Relaxed surfaces of SnSiI8 (P213)

Miller indices refer to the conventional cell with roughly a = 12.0 Å. A slab's termination, or an adsorbate's site, needn't be the most stable one. Unless it was free, the lattice is the bulk crystal's, which may come from another functional.

A (211) slab (96 I, 12 Si and 12 Sn atoms), relaxed in r2SCAN+rVV10 with the first 62 atoms held:
120
Lattice="16.9982 0 0 0 20.8184 0 0 0 31.3572" pbc="T T F"
Si 2.03 0.906 11.924
Sn 6.359 6.066 11.86
I 10.794 18.917 11.866
I 1.99 19.279 11.851
I 10.758 8.592 12.047
I 0.079 12.112 13.05
I 12.716 12.148 12.989
I 0.037 1.72 13.074
I 4.028 1.653 13.123
I 8.499 1.72 13.139
I 12.813 1.757 13.183
I 4.167 11.978 13.244
I 8.499 12.112 13.186
I 6.418 15.636 14.223
I 14.83 5.103 14.31
I 2.233 5.208 14.347
Sn 14.889 13.005 14.313
I 2.017 15.636 14.334
I 6.299 5.208 14.403
I 10.675 5.4 14.448
Si 10.719 7.846 14.377
I 14.949 15.689 14.353
I 10.572 15.667 14.548
Si 8.499 0.906 15.439
I 8.582 19.279 15.441
I 4.25 8.72 15.549
I 8.721 8.727 15.48
I 12.711 8.659 15.527
Si 4.25 11.16 15.549
Sn 4.25 16.5 15.549
I 0.033 18.982 15.517
I 12.67 19.051 15.503
I 4.25 19.18 15.549
Sn 0 6.066 15.566
I 16.934 8.75 15.599
I 6.462 1.653 16.57
I 10.454 1.788 16.618
I 6.287 11.978 16.63
I 14.862 1.81 16.695
I 2.295 11.978 16.773
I 14.885 12.043 16.82
I 10.489 12.34 16.758
Si 10.529 14.785 16.831
Sn 14.858 19.945 16.767
I 2.259 1.653 16.954
I 4.217 5.208 17.896
I 8.578 5.172 17.957
I 12.527 15.532 18.03
I 0 15.599 18.045
I 8.536 15.599 17.981
I 0 5.172 18.093
I 4.314 15.636 18.09
I 12.666 5.038 18.151
I 14.917 8.697 19.129
Sn 6.389 6.066 19.22
I 10.516 8.697 19.241
I 6.33 18.982 19.217
Si 2.22 0.906 19.284
I 6.45 8.75 19.26
I 10.732 19.087 19.254
I 14.798 19.087 19.31
I 2.176 19.279 19.355
I 2.234 15.488 7.148
I 4.239 19.036 7.996
I 8.606 19.063 8.067
I 0.078 8.707 8.249
I 12.721 18.785 8.362
I 14.943 1.793 9.314
Sn 6.391 19.922 9.317
I 10.561 1.706 9.412
I 6.43 1.784 9.397
I 10.629 11.987 9.374
I 6.245 12.061 9.417
Si 2.164 14.789 9.487
I 2.067 1.763 9.635
I 2.104 12.342 9.56
I 0.078 5.426 10.509
Si 0.027 7.865 10.541
I 0.153 15.694 10.532
Sn 12.765 2.622 10.638
I 4.194 5.137 10.577
I 8.542 5.099 10.63
I 12.726 5.302 10.634
Sn 8.46 12.946 10.645
I 8.457 15.627 10.583
I 4.136 15.608 10.66
Si 12.761 18.056 10.692
I 12.746 15.619 10.772
I 14.979 8.634 11.629
I 1.984 8.722 11.729
I 6.347 8.74 11.735
I 14.794 18.912 11.74
I 6.404 18.957 11.823
I 2.046 8.729 19.452
Si 0.019 14.791 20.345
I 4.21 1.742 20.421
I 0.229 1.787 20.393
I 12.755 1.758 20.406
Si 12.749 4.196 20.446
I 4.182 12.115 20.389
I 0.087 12.349 20.367
I 8.396 1.795 20.541
Sn 12.745 9.565 20.451
I 8.548 12.067 20.525
I 12.762 12.246 20.46
Sn 8.5 19.937 20.473
I 14.785 5 21.533
I 14.998 15.558 21.497
I 1.972 15.669 21.519
I 10.805 5.005 21.675
I 1.999 5.417 21.677
Si 1.987 7.86 21.738
Sn 6.331 12.971 21.729
I 6.417 5.16 21.752
I 6.36 15.657 21.754
I 16.942 8.614 22.84
I 3.927 8.675 22.963
I 12.79 8.722 23
I 8.5 19.036 23.004
I 6.252 12.044 24.247

A (111) slab (64 I, 8 Si and 8 Sn atoms), relaxed in r2SCAN+rVV10 with the first 21 atoms held:
80
Lattice="16.9982 0 0 8.4991 14.7208 0 0 0 28.212" pbc="T T F"
Si 10.719 1.282 13.229
Si 4.25 4.797 13.229
Si 10.529 8.642 13.229
I 12.711 2.432 14.042
I 4.25 2.497 14.042
I 8.721 2.481 13.975
I 6.287 5.928 13.975
I 10.489 6.312 13.975
I 8.536 9.792 14.042
I 16.934 2.541 14.079
I 19.293 5.976 14.11
I 14.885 6.053 14.133
I 12.527 9.745 14.11
I 16.998 9.814 14.103
I 21.312 9.864 14.133
I 23.329 13.395 14.079
I 10.732 13.506 14.079
I 14.798 13.525 14.133
I 19.174 13.72 14.11
Sn 0 0 14.943
Si 16.998 9.814 16.543
I 0 0 7.153
I 10.345 3.183 7.161
I 6.083 4.17 7.161
I 9.069 7.367 7.161
Sn 8.499 4.907 8.071
Si 0 0 9.594
I 14.966 1.093 10.39
I 1.963 1.213 10.39
I 6.33 1.25 10.421
I 12.75 4.857 10.421
I 6.416 8.614 10.421
I 8.568 12.414 10.39
I 17.101 4.886 10.549
I 12.679 12.189 10.549
I 21.214 12.367 10.549
I 19.038 8.594 10.606
I 14.922 8.657 10.606
I 17.035 12.19 10.606
I 8.499 4.907 10.735
I 10.743 1.234 10.791
I 4.197 4.8 10.791
I 10.558 8.686 10.791
Sn 14.89 6.109 11.442
Sn 21.261 9.841 11.442
Sn 14.843 13.492 11.442
I 4.214 0.017 17.438
I 14.877 3.641 17.438
I 17.096 7.514 17.368
I 14.957 10.879 17.368
I 18.941 11.049 17.368
I 6.406 11.063 17.438
I 21.175 7.335 17.484
I 12.763 7.436 17.484
I 17.057 14.671 17.484
I 0 0 17.622
I 10.502 3.698 17.576
I 6.45 3.776 17.576
I 8.544 7.246 17.576
I 19.026 3.832 17.729
I 10.804 11.049 17.729
I 21.165 14.561 17.729
Sn 6.4 1.232 18.405
Sn 12.731 4.926 18.405
Sn 6.367 8.563 18.405
Si 18.964 3.777 20.172
Si 10.788 11.13 20.172
Si 21.243 14.534 20.172
I 14.757 0.973 20.93
I 1.963 1.454 20.93
I 8.777 12.294 20.93
I 16.924 4.868 20.956
I 21.318 12.223 20.956
I 12.752 12.351 20.956
I 10.767 0.92 21.062
I 6.44 1.176 21.094
I 3.912 4.936 21.062
I 12.759 4.989 21.094
I 6.298 8.555 21.094
I 10.818 8.865 21.062

A (100) slab (32 I, 4 Si and 4 Sn atoms), relaxed in r2SCAN+rVV10:
40
Lattice="12.0195 0 0 0 12.0195 0 0 0 26.4365" pbc="T T F"
I 5.993 8.966 7.078
I 2.848 12.015 7.119
I 2.97 5.841 7.313
I 0.102 3.1 7.394
Sn 4.463 10.524 8.651
Si 1.554 4.504 8.78
I 6.032 0.108 10.121
I 6.122 6.105 10.087
I 9.113 2.94 10.157
I 2.929 3.097 10.214
I 0.175 5.976 10.159
I 11.786 11.886 10.211
I 2.997 8.983 10.269
I 9.038 8.993 10.291
Sn 7.554 4.498 11.684
Si 10.46 10.432 11.655
I 11.958 9.05 13.01
I 3.111 0.064 13.118
I 5.931 2.929 13.137
I 9.049 11.785 13.128
I 11.941 3.081 13.3
I 9.121 5.946 13.319
I 3.039 6.244 13.308
I 5.948 8.979 13.427
Sn 1.544 1.512 14.752
Si 4.451 7.597 14.781
I 3.029 9.037 16.146
I 8.939 2.913 16.222
I 5.776 6.143 16.226
I 9.006 9.046 16.168
I 6.184 0.033 16.277
I 3.103 3.069 16.279
I 0.022 5.902 16.316
I 0.112 11.924 16.35
Si 7.563 1.506 17.657
Sn 10.473 7.505 17.785
I 6.111 2.91 19.042
I 8.98 0.169 19.124
I 8.858 6.014 19.317
I 12.003 9.063 19.358

A (311) slab (96 I, 12 Si and 12 Sn atoms), relaxed in r2SCAN+rVV10 with the first 60 atoms held:
120
Lattice="16.9982 0 0 8.4991 28.1883 0 0 0 28.8265" pbc="T T F"
Sn 12.749 6.425 12.086
I 14.786 1.783 12.363
I 21.215 23.085 12.432
I 10.794 1.758 12.505
I 4.171 8.945 12.486
I 8.532 8.875 12.487
I 17.081 9.18 12.464
I 6.33 15.918 12.507
I 8.578 23.039 12.486
I 6.386 1.815 12.562
I 1.99 2.118 12.552
I 12.749 9.064 12.553
I 10.732 16.015 12.561
I 14.798 16.006 12.617
I 16.998 23.016 12.62
I 19.174 16.187 12.694
I 12.666 22.873 12.653
Si 16.998 11.589 12.888
Si 2.03 4.513 13.05
Si 19.218 18.607 13.05
Sn 6.359 9.605 13.886
Sn 8.499 16.648 13.911
Sn 23.388 23.699 13.886
I 14.961 12.127 14.131
I 18.953 12.252 14.202
I 17.036 5.114 14.324
I 6.363 12.26 14.282
I 21.21 19.208 14.324
I 17.22 19.283 14.29
I 14.917 26.306 14.254
I 4.028 5.039 14.361
I 8.499 5.103 14.388
I 12.813 5.132 14.438
I 8.435 19.285 14.411
I 12.749 19.264 14.356
I 10.516 26.286 14.364
I 23.448 26.335 14.391
I 10.758 12.06 14.509
I 19.071 26.279 14.58
Si 12.749 21.667 14.781
Sn 12.749 26.925 15.71
I 14.786 22.284 15.987
I 17.031 1.187 16.111
I 12.67 1.258 16.11
I 8.582 1.492 16.088
I 14.83 8.231 16.131
I 12.716 15.398 16.056
I 17.077 15.352 16.11
I 10.794 22.259 16.129
I 4.25 1.376 16.177
I 6.299 8.318 16.241
I 19.231 8.328 16.185
I 8.499 15.328 16.244
I 23.384 22.315 16.186
I 18.988 22.618 16.176
I 10.675 8.499 16.318
I 21.165 15.186 16.278
Si 8.499 3.901 16.512
Si 10.719 10.92 16.674
Si 19.028 25.014 16.674
I 8.581 20.513 7.159
I 10.52 13.398 7.331
I 10.782 27.377 7.252
I 4.235 2.534 8.777
I 17.029 16.489 8.844
I 12.677 16.561 8.836
I 8.577 16.893 8.832
I 8.59 2.544 8.862
I 14.748 23.612 8.899
I 19.132 23.576 8.85
I 12.696 2.243 9.022
I 10.469 9.775 8.958
I 10.608 23.864 9.084
Si 8.519 19.294 9.275
Si 10.522 12.165 9.442
Si 10.682 26.286 9.435
Sn 6.377 3.179 10.246
Sn 14.857 17.247 10.232
Sn 16.957 24.284 10.265
I 6.467 19.849 10.467
I 14.905 5.825 10.612
I 10.479 19.928 10.592
I 14.871 19.906 10.554
I 8.665 27.011 10.604
I 10.534 5.752 10.724
I 12.545 12.696 10.708
I 8.564 12.811 10.742
I 12.647 26.874 10.75
I 16.946 26.934 10.676
I 6.429 5.814 10.75
I 17.011 12.815 10.778
I 21.241 26.892 10.839
I 2.061 5.758 10.948
I 19.263 19.739 10.89
Si 12.754 1.117 11.187
Sn 14.857 1.858 17.524
Sn 16.997 8.948 17.534
Sn 14.892 16.038 17.49
I 6.472 4.447 17.768
I 10.443 4.561 17.832
I 12.723 11.527 17.923
I 4.215 11.556 17.911
I 8.735 11.603 17.921
I 6.401 18.602 17.934
I 17.004 25.58 17.918
I 14.89 4.495 18.038
I 14.915 18.678 17.966
I 20.99 25.594 17.998
I 16.888 11.569 18.085
I 19.004 18.693 18.109
I 12.812 25.655 18.074
Si 4.225 13.946 18.384
Sn 21.266 19.286 19.414
I 6.258 14.51 19.619
I 19.287 14.549 19.735
I 14.842 0.486 19.832
I 14.882 14.739 19.845
I 21.336 21.933 19.843
I 17.003 7.607 19.863
I 21.34 17.992 21.759

A (110) slab (64 I, 8 Si and 8 Sn atoms), relaxed in r2SCAN+rVV10:
80
Lattice="12.0195 0 0 0 16.9982 0 0 0 35.0844" pbc="T T F"
I 3.055 4.365 7.175
I 11.98 2.206 8.89
I 5.832 2.233 9.083
Si 4.459 4.248 9.167
I 5.906 6.224 9.194
I 0.197 14.704 9.213
I 9.041 12.811 11.016
Sn 10.498 2.183 11.119
I 3.045 8.52 11.071
I 2.996 16.799 11.087
I 8.927 0.003 11.164
I 3.083 4.21 11.173
I 8.947 4.368 11.168
Si 1.615 14.791 11.2
I 3.03 12.807 11.275
I 5.937 10.591 13.126
Sn 7.513 12.756 13.224
I 0.214 14.845 13.205
I 6.106 2.044 13.292
I 0.042 2.202 13.3
I 12.006 6.29 13.252
Sn 1.492 8.51 13.264
I 11.906 10.656 13.286
I 6.059 15.005 13.302
I 6.23 6.42 13.404
I 2.905 4.277 15.34
Sn 4.494 2.115 15.437
Si 7.568 6.471 15.447
I 3.045 8.521 15.444
I 9.106 12.663 15.385
I 2.937 16.934 15.433
I 8.987 4.479 15.539
I 8.963 8.469 15.462
I 9.033 16.995 15.468
I 3.032 12.846 15.63
I 6.081 6.503 17.391
I 11.981 10.631 17.405
I 11.925 15.046 17.407
I 11.793 2.039 17.507
Si 10.446 16.995 17.455
I 5.783 10.71 17.578
Si 4.437 12.752 17.629
I 5.971 2.118 17.679
I 0.071 6.246 17.694
I 5.915 14.701 17.678
I 2.977 8.27 19.545
I 9.042 16.9 19.455
I 9.055 4.228 19.641
I 2.954 4.28 19.622
Si 1.558 6.278 19.637
Sn 10.504 10.634 19.648
I 3.024 12.752 19.617
I 3.096 0.085 19.7
I 8.914 8.471 19.744
I 8.947 12.813 19.651
I 0.22 6.329 21.68
I 5.896 2.092 21.798
Sn 7.501 4.239 21.821
I 5.996 6.458 21.832
I 6.052 10.547 21.784
I 0.097 10.704 21.792
I 0.049 14.742 21.782
I 6.223 14.902 21.88
Sn 1.504 16.991 21.86
I 11.947 2.158 21.959
I 9.039 16.939 23.81
I 2.937 8.381 23.917
I 9.093 8.539 23.911
I 2.917 12.746 23.921
Si 7.625 14.956 23.884
I 9.055 4.228 24.013
Sn 4.489 10.566 23.965
I 9.006 12.948 23.997
I 3.031 16.936 24.068
I 11.916 6.525 25.891
Si 10.468 8.5 25.918
I 6.207 15.043 25.871
I 11.842 10.515 26.002
I 5.97 10.543 26.194
I 9.064 8.383 27.909

A (221) slab (96 I, 12 Si and 12 Sn atoms), relaxed in r2SCAN+rVV10 with the first 70 atoms held:
120
Lattice="16.9982 0 0 8.4991 25.4972 0 0 0 30.2465" pbc="T T F"
I 0.222 0.004 11.908
I 21.215 12.69 11.905
I 12.749 0.037 11.968
I 8.435 0.09 11.992
I 8.578 12.696 11.976
I 12.711 25.472 11.985
I 16.998 12.775 12.087
I 12.666 12.698 12.212
Si 8.499 7.759 12.383
Sn 6.389 14.155 12.491
I 10.454 9.16 12.836
I 6.462 9.022 12.875
I 14.862 9.222 12.886
I 14.83 21.866 13.044
I 19.231 21.973 13.014
I 10.675 22.188 12.985
I 23.297 22.006 13.06
I 19.257 9.243 13.189
Si 19.028 17.062 13.519
Sn 16.998 23.378 13.514
I 8.582 5.764 13.797
I 4.25 5.745 13.942
I 12.67 5.613 13.979
I 17.031 5.565 14.03
I 8.499 18.427 14.041
I 17.036 18.39 13.989
I 21.026 18.363 14.067
I 12.813 18.483 14.056
Sn 14.858 7.072 14.495
Si 12.749 13.362 14.566
I 6.418 2.085 14.905
I 18.988 15.023 14.871
I 2.017 2.15 14.996
I 14.949 2.204 14.981
I 14.786 14.653 14.976
I 10.794 14.736 15.093
I 6.386 14.816 15.093
I 10.572 2.299 15.153
Sn 4.25 3.556 15.489
Si 19.218 9.979 15.522
I 17.22 11.336 15.914
I 21.215 24.023 15.912
I 4.212 11.307 15.992
I 8.435 11.423 15.998
I 12.749 11.369 15.974
I 8.578 24.028 15.982
I 16.998 24.107 16.094
I 12.666 24.031 16.218
Si 8.499 19.091 16.389
Sn 23.388 25.487 16.498
I 10.454 20.492 16.843
I 23.46 20.354 16.882
I 14.862 20.554 16.893
I 10.732 7.808 17.02
I 19.174 8.023 16.992
I 6.33 7.701 17.051
I 14.798 7.841 17.066
I 19.257 20.575 17.195
Si 10.529 2.896 17.526
Sn 8.499 9.212 17.521
I 8.582 17.096 17.803
I 21.248 17.077 17.948
I 8.536 4.225 17.995
I 16.998 4.262 18.048
I 12.67 16.946 17.985
I 17.031 16.897 18.036
I 12.527 4.198 18.074
I 4.314 4.318 18.063
Sn 14.858 18.405 18.501
Si 12.749 24.694 18.572
I 1.987 5.135 7.162
I 17.254 14.283 7.98
I 12.552 1.373 8.211
I 14.79 10.778 8.912
I 23.302 23.4 8.864
I 19.164 10.494 9.037
I 10.756 23.452 9.186
Si 1.982 5.678 9.538
Sn 17.061 12.085 9.509
I 12.729 19.916 9.926
I 8.484 7.081 10.038
I 8.519 19.772 10.016
I 21.164 19.768 9.965
I 3.993 6.974 10.066
I 16.993 6.987 10.073
Sn 23.334 21.264 10.476
Si 12.726 2.024 10.558
I 1.992 3.614 10.841
I 14.894 16.24 10.84
I 14.784 3.299 10.887
I 10.519 16.323 11.004
I 6.434 16.377 10.987
I 10.796 3.424 11.119
I 19.057 16.453 11.157
Sn 12.76 17.723 11.476
Si 10.716 24.15 11.525
I 10.488 0.864 18.881
I 6.288 0.483 18.982
I 2.303 0.55 19.13
I 14.921 0.635 19.105
I 6.435 13.454 19.061
I 14.896 13.535 19.086
I 19.056 13.457 19.077
Sn 21.242 14.934 19.547
Si 19.248 21.331 19.523
I 17.239 22.664 19.929
I 21.215 22.716 19.936
I 12.742 9.848 20.034
I 17.11 9.865 20.009
I 12.791 22.687 19.963
I 8.509 9.929 20.112
Si 16.99 4.914 20.392
Sn 14.929 11.312 20.583
I 14.976 6.197 20.891
I 18.965 6.275 20.873
I 19.281 19.397 21.001
I 14.793 19.152 21.078
I 17.058 2.931 21.816
I 21.233 15.723 22.112
I 14.941 11.968 23.179

A (201) slab (64 I, 8 Si and 8 Sn atoms), relaxed in r2SCAN+rVV10 with the first 41 atoms held:
80
Lattice="12.0195 0 0 0 26.8764 0 0 0 28.6742" pbc="T T F"
Sn 10.506 4.718 11.655
Sn 1.513 11.427 11.674
I 2.98 2.451 12.323
I 11.804 22.746 12.31
I 8.93 2.677 12.403
I 0.022 9.308 12.376
I 6.225 9.483 12.398
I 9.099 16.075 12.382
I 5.987 22.868 12.437
I 3.03 16.275 12.515
Si 10.45 20.799 12.913
Si 1.57 0.582 13.033
I 11.921 18.932 13.494
I 9.07 25.508 13.6
I 6.078 5.29 13.657
I 0.068 5.461 13.693
I 3.061 12.119 13.75
I 8.988 12.059 13.687
I 2.978 25.568 13.663
I 5.912 18.695 13.856
Si 7.579 10.169 14.317
Si 4.44 16.828 14.437
I 9.04 21.352 14.835
I 2.92 8.073 14.948
I 11.997 14.759 14.913
I 0.215 1.267 14.952
I 6.032 1.443 14.974
I 8.989 8.299 15.027
I 5.794 14.881 15.04
I 3.089 21.552 14.968
Sn 4.497 6.033 15.696
Sn 7.523 26.2 15.676
I 6.108 10.824 16.159
I 3.031 17.458 16.327
I 8.959 17.545 16.338
I 5.941 24.123 16.305
I 2.949 3.957 16.388
I 9.041 4.043 16.398
I 11.951 24.254 16.421
I 0.098 10.677 16.567
Sn 10.506 15.468 17.03
I 3.051 5.485 7.164
I 9.214 14.932 8.188
I 6.121 21.591 8.242
I 5.897 7.906 8.48
Si 4.448 6.029 9.089
I 11.968 4.019 9.523
I 3.076 10.742 9.6
I 6.09 17.626 9.574
I 2.936 24.257 9.588
I 5.823 4.097 9.665
Sn 7.581 15.5 10.245
Sn 4.506 22.206 10.298
I 5.997 13.396 10.73
I 2.984 20.091 10.918
I 3.061 6.65 10.989
I 8.955 6.794 10.97
I 11.966 13.491 10.971
I 9.033 20.169 11.033
I 0.105 26.815 11.182
Sn 1.52 22.189 17.056
I 11.768 6.656 17.722
I 2.992 13.194 17.707
I 5.977 6.717 17.828
I 8.911 13.451 17.787
I 0.118 20.022 17.776
I 6.174 20.184 17.786
I 9.075 26.855 17.768
Si 10.437 4.689 18.286
Si 1.602 11.301 18.388
I 11.916 2.828 18.877
I 3.059 9.422 18.94
I 9.022 22.721 18.936
I 0.051 16.181 19.1
I 3.061 22.909 19.132
Si 7.592 20.883 19.653
I 9.038 5.198 20.22
I 0.276 11.913 20.338
I 8.961 19 20.383
I 6.193 21.617 21.515
